Relaxed structures: amorphous Zn42In29Mg29 oxide

A learned potential made each cell by melting and quenching, and DFT then relaxed it at 0 K.

A cell of the glass, with its volume free (In14Mg14O55Zn20), relaxed in r2SCAN+rVV10:
103
Lattice="10.802 0 0 0 10.802 0 0 0 10.802" pbc="T T T"
In 7.272 3.171 0.119
Zn 4.476 5.175 0.269
O 0.093 6.091 0.444
O 0.025 8.765 0.401
O 8.192 9.799 0.54
O 8.566 1.65 0.722
Mg 3.94 2.139 0.691
Zn 9.758 4.591 0.739
Mg 1.719 5.019 0.744
In 3.923 8.232 0.808
O 3.306 3.944 1.123
Zn 7.092 6.393 1.298
Zn 1.414 10.568 1.276
In 6.845 0.336 1.363
O 5.807 2.228 1.423
O 0.38 3.293 1.468
O 7.959 4.616 1.615
O 5.078 6.479 1.722
Mg 0.867 7.542 1.717
O 5.183 9.785 1.832
O 2.704 1.184 1.93
Mg 9.385 9.292 1.95
Zn 9.87 1.846 2.185
O 2.443 8.851 2.177
O 10.603 0.092 2.408
O 7.9 7.674 2.515
Mg 2.07 2.969 2.639
O 1.931 6.041 2.595
Mg 3.804 5.377 2.969
O 10.599 8.282 3.241
In 6.277 8.72 3.349
O 7.683 10.349 3.284
In 3.695 10.655 3.257
Mg 5.503 2.716 3.371
Mg 8.387 4.238 3.491
O 3.748 3.444 3.561
O 9.096 2.465 3.879
Zn 0.748 5.666 4.149
Mg 2.413 8.257 4.069
O 5.091 1.013 4.219
Zn 0.151 10.106 4.181
In 8.96 7.538 4.321
O 1.193 3.729 4.37
O 6.669 4.002 4.353
O 4.425 8.808 4.404
O 9.529 5.534 4.552
O 2.068 10.185 4.612
Mg 8.24 0.78 4.685
O 4.134 5.689 4.923
O 6.858 7.564 5.184
Zn 6.031 5.692 5.31
In 10.717 2.473 5.422
O 1.522 7.08 5.362
O 10.047 0.497 5.484
In 3.099 3.722 5.473
O 9.706 8.647 5.905
Zn 7.419 3.219 6.025
Mg 5.176 1.219 6.11
O 7.115 1.333 6.258
Mg 3.048 6.418 6.312
In 5.276 8.808 6.349
Zn 2.329 0.107 6.392
O 1.796 2.039 6.523
Zn 9.076 5.372 6.488
O 9.386 3.479 6.677
Zn 0.572 8.054 6.742
O 4.44 2.865 6.894
O 6.924 4.95 6.948
O 4.208 10.607 7.093
Zn 8.382 8.341 7.24
O 2.527 4.851 7.32
Zn 10.013 10.618 7.31
O 4.063 7.559 7.371
O 1.059 9.92 7.456
O 6.827 9.396 7.609
O 8.944 6.588 7.904
Zn 5.609 3.84 8.042
Zn 7.202 0.822 8.202
In 2.654 2.894 8.266
O 9.158 1.054 8.521
Zn 9.012 2.944 8.507
O 0.829 7.392 8.574
O 6.895 2.704 8.909
Zn 7.521 5.598 8.918
Mg 1.742 5.737 8.931
O 9.322 9.235 8.896
Zn 4.537 6.84 9.015
In 4.337 10.547 9.229
O 5.564 5.189 9.48
In 1.077 9.409 9.458
O 3.595 1.707 9.635
O 1.407 3.917 9.665
O 8.841 4.302 9.826
In 9.855 7.294 9.836
In 7.153 8.971 9.759
O 6.269 0.179 9.877
O 5.156 8.432 9.913
Mg 9.387 0.184 10.282
O 0.525 0.554 10.379
O 3.003 6.408 10.386
O 7.779 7.004 10.353
O 2.861 9.722 10.422
Zn 0.793 2.364 10.558

A cell of the glass, with its volume free (In14Mg14O55Zn20), relaxed in r2SCAN+rVV10:
103
Lattice="10.8759 0 0 0 10.8759 0 0 0 10.8759" pbc="T T T"
O 10.042 5.279 0.105
In 8.242 6.406 0.34
O 4.964 10.029 0.343
O 5.245 1.947 0.382
O 8.27 10.818 0.412
Mg 3.592 3.2 0.645
In 6.553 3.588 0.657
O 2.549 1.536 0.802
O 2.022 4.588 0.776
O 9.446 8.062 0.913
O 1.779 8.345 0.929
Zn 3.425 5.88 0.976
O 6.62 7.685 1.055
In 6.416 0.409 1.295
In 3.775 8.644 1.532
O 0.408 10.784 1.588
In 9.591 1.182 1.732
O 4.746 4.532 1.729
Zn 0.317 4.849 1.652
O 7.617 5.006 1.849
O 7.55 2.071 2.054
In 0.116 8.785 2.153
Zn 2.305 0.441 2.329
O 10.374 3.085 2.281
Zn 7.592 8.594 2.522
Mg 6.02 5.952 2.614
O 3.723 6.896 2.793
Zn 8.801 3.979 3.028
O 3.665 10.047 3.008
O 6.783 10.323 3.217
O 10.351 5.626 3.265
Mg 3.702 4.996 3.494
O 9.358 8.625 3.563
Zn 0.661 2.742 3.754
O 7.037 7.109 3.776
Mg 7.053 1.631 3.924
O 9.602 0.767 4
O 1.87 1.261 4.021
Mg 8.913 6.75 4.024
O 1.189 9.017 4.026
O 2.192 4.043 4.124
Zn 2.811 7.948 4.309
O 5.096 1.58 4.368
O 5.306 5.208 4.486
O 7.909 3.32 4.602
In 5.058 10.315 4.568
Zn 3.3 2.394 4.735
Mg 8.47 10.015 4.795
In 0.493 10.859 4.895
In 0.496 5.172 5.099
Mg 0.064 8.092 5.36
O 4.346 8.464 5.405
O 10.698 3.27 5.517
Zn 6.567 4.255 5.556
O 1.661 6.833 5.584
In 5.813 6.989 5.552
O 7.404 0.733 5.701
Zn 8.992 2.055 5.718
O 9.778 6.604 5.807
O 7.272 8.693 6.001
O 10.008 9.608 6.116
Mg 5.528 1.641 6.398
O 3.701 2.4 6.591
O 5.14 10.659 6.809
O 1.081 0.438 6.85
O 7.105 5.821 6.852
O 6.081 3.316 7.244
O 4.214 5.894 7.24
In 8.403 7.442 7.187
Zn 7.038 10.275 7.193
Zn 2.443 6.692 7.339
Zn 10.741 3.166 7.53
Zn 4.497 9.004 7.468
O 9.402 1.771 7.641
Zn 2.286 1.765 7.67
Mg 4.122 3.932 7.653
Mg 10.123 10.802 7.65
O 1.628 3.537 8.141
Zn 1.789 10.034 8.101
O 2.812 8.487 8.185
In 7.574 4.212 8.334
O 9.606 4.537 8.372
O 5.899 8.092 8.553
O 8.327 10.343 8.574
O 1.418 6.348 9.014
In 5.06 6.181 9.134
O 9.031 7.398 9.136
O 2.589 0.569 9.192
Mg 10.435 6.052 9.205
O 0.192 10.025 9.344
Mg 8.598 1.214 9.504
O 4.031 4.296 9.658
Zn 2.031 4.583 9.664
O 7.812 2.904 9.995
O 6.787 5.37 10
Mg 2.152 7.878 9.956
In 9.283 9.285 10.132
Zn 9.77 3.525 10.276
Zn 5.918 8.572 10.363
Zn 3.939 0.699 10.473
O 10.271 1.739 10.533
Mg 1.036 0.658 10.59
O 3.981 7.283 10.647

A cell of the glass, with its volume free (In14Mg13O54Zn20), relaxed in r2SCAN+rVV10:
101
Lattice="10.791 0 0 0 10.791 0 0 0 10.791" pbc="T T T"
In 9.456 7.001 0.012
Mg 1.442 5.948 0.084
Zn 7.094 8.909 0.203
O 9.29 1.854 0.322
O 8.516 5.041 0.428
O 9.126 9.24 0.59
Zn 4.443 9.868 0.597
O 3.208 2.875 0.724
O 0.695 4.134 0.723
O 5.336 8.082 0.834
O 6.442 10.611 0.765
Zn 4.992 2.03 1.063
O 2.596 9.334 1.16
Mg 7.795 1.142 1.25
Mg 9.697 3.569 1.333
Zn 6.667 4.571 1.339
O 0.307 7.163 1.29
O 3.164 5.884 1.351
Mg 2.109 0.452 1.722
O 4.135 0.555 1.968
O 6.721 2.672 1.959
In 2.294 3.97 2.211
Zn 1.426 8.534 2.411
O 5.95 5.748 2.621
Zn 9.357 9.536 2.551
In 4.463 7.154 2.684
O 0.414 10.259 2.688
O 1.631 1.981 2.919
In 5.846 10.694 2.929
Zn 10.437 6.6 2.978
O 8.018 0.22 3.083
O 9.578 2.63 3.238
O 1.015 5.189 3.562
O 9.078 5.415 3.639
O 5.366 8.854 3.647
O 2.563 7.669 3.745
In 0.077 1.044 3.988
Mg 7.182 5.641 4.006
O 9.673 8.202 3.972
In 7.652 2.193 4.105
O 3.386 3.79 4.16
O 5.697 1.388 4.512
Zn 2.569 2.048 4.631
In 10.421 4.016 4.619
In 2.54 5.7 4.869
Mg 5.069 3.272 4.971
O 6.845 4.037 5.07
O 4.402 6.508 5.141
Zn 3.447 8.542 5.232
Zn 6.439 8.662 5.226
Zn 9.229 6.628 5.348
O 2.998 0.414 5.496
O 7.233 6.949 5.453
O 0.804 2.58 5.602
Mg 9.641 9.305 5.63
O 10.772 0.046 5.902
Mg 4.877 0.33 5.951
O 8.547 2.019 6.029
O 9.676 4.923 6.33
O 4.91 9.221 6.321
O 7.805 9.539 6.428
Zn 8.021 3.952 6.726
In 5.559 5.762 6.656
O 1.803 5.217 6.761
O 9.888 7.776 6.83
O 4.624 3.782 6.889
O 2.268 8.513 6.948
Mg 10.285 1.747 6.966
In 1.752 10.601 7.111
Zn 7.672 0.55 7.235
Mg 2.64 3.432 7.366
O 5.794 0.96 7.5
In 7.952 7.78 7.636
O 7.305 5.816 7.73
Zn 0.015 4.921 7.908
Zn 0.603 7.854 8.04
Zn 4.119 8.644 7.96
O 2.509 1.574 8.149
Zn 5.875 2.799 8.126
Zn 2.681 6.178 8.172
O 4.586 6.77 8.262
O 9.185 0.743 8.468
O 10.75 3.061 8.524
O 7.602 3.461 8.585
O 0.643 9.635 8.839
Zn 4.263 0.848 8.877
O 2.588 4.371 9.185
Mg 9.03 2.504 9.329
O 10.766 6.341 9.256
O 3.892 9.855 9.432
Mg 7.359 5.201 9.547
O 7.721 7.565 9.718
O 2.441 7.314 9.765
O 5.198 2.19 9.887
In 1.477 2.663 10.064
Zn 4.195 3.855 10.118
Mg 2.106 9.299 10.108
In 10.155 10.748 10.181
O 5.656 5.051 10.466
In 4.371 6.704 10.457
O 1.227 0.712 10.75

A cell of the glass, with its volume free (In14Mg14O55Zn20), relaxed in r2SCAN+rVV10:
103
Lattice="10.9054 0 0 0 10.9054 0 0 0 10.9054" pbc="T T T"
O 9.022 1.131 0.414
Zn 10.903 0.681 0.617
Mg 2.134 9.024 0.587
In 7.422 10.528 0.607
Zn 2.57 1.114 0.713
O 1.087 2.387 0.677
O 4.357 5.008 0.716
O 0.671 7.726 0.734
O 6.551 8.619 0.787
In 4.995 7.165 0.898
Zn 6.23 4.477 1.032
Zn 8.352 2.625 1.413
O 9.282 9.44 1.434
Zn 0.309 6.067 1.637
Mg 5.499 1.484 1.698
O 3.655 8.452 1.653
O 1.275 10.552 1.713
Zn 3.483 3.913 1.97
O 6.562 6.157 2.005
In 8.078 7.676 1.983
O 3.648 1.954 2.088
O 6.541 3.008 2.297
Mg 0.639 3.167 2.426
O 1.698 4.846 2.394
O 6.517 0.077 2.474
O 9.657 6.41 2.663
O 9.621 3.201 2.788
In 10.654 9.616 2.975
Zn 8.803 4.878 3.251
Mg 4.143 8.773 3.476
O 4.437 4.611 3.711
Zn 5.918 5.954 3.822
O 8.308 8.759 3.809
In 2.915 1.253 4.001
O 1.266 2.419 4.128
In 2.624 5.525 4.132
In 7.619 10.753 4.161
O 9.797 0.214 4.289
In 6.022 3.168 4.371
O 2.99 7.479 4.446
Zn 9.563 2.139 4.484
O 7.431 4.887 4.546
O 5.722 7.708 4.535
O 3.359 10.249 4.466
O 0.432 8.76 4.672
O 7.607 1.828 4.939
O 4.543 1.824 5.129
Mg 0.264 6.961 5.49
In 7.558 8.097 5.641
O 1.334 5.143 5.675
Mg 2.175 9.073 5.674
Mg 1.062 3.212 5.926
O 9.306 6.668 5.912
Zn 4.362 7.401 5.873
Zn 10.349 10.048 5.927
O 6.621 10.122 5.914
O 9.98 3.281 6.018
Zn 8.755 4.848 6.053
Zn 4.741 10.74 6.072
O 5.977 3.667 6.45
Zn 6.859 1.837 6.728
O 3.868 9.094 6.779
O 1.505 7.54 6.887
O 8.914 9.317 6.958
O 1.088 10.364 6.99
O 2.352 2.449 7.197
Mg 4.316 2.694 7.165
O 4.22 6.156 7.336
Zn 2.201 5.804 7.383
O 5.281 1.039 7.657
O 7.155 7.205 7.665
Zn 9.208 7.472 7.705
Zn 9.378 2.85 7.805
In 6.209 5.28 7.781
Mg 7.278 10.219 7.865
O 8.38 4.587 8.091
O 7.999 1.478 8.294
Zn 1.08 8.825 8.292
In 1.562 0.927 8.403
In 4.185 8.146 8.583
O 10.793 2.189 8.945
O 5.246 3.746 8.941
O 10.606 7.419 8.946
O 5.732 9.469 8.985
O 2.139 5.027 9.199
Zn 4.842 0.244 9.404
Mg 9.415 0.6 9.394
Mg 6.685 2.529 9.556
O 8.283 9.803 9.642
Mg 4.042 5.037 9.697
Mg 6.939 8.068 9.73
O 2.433 8.164 9.67
O 5.296 6.713 9.766
O 0.184 10.431 9.793
O 2.98 0.429 9.903
Zn 0.917 3.576 9.989
In 8.954 5.243 10.019
Mg 1.148 6.568 10.002
In 9.961 8.671 10.502
O 8.422 7.083 10.682
O 6.005 1.12 10.758
O 7.673 3.794 10.812
O 10.829 5.059 10.81
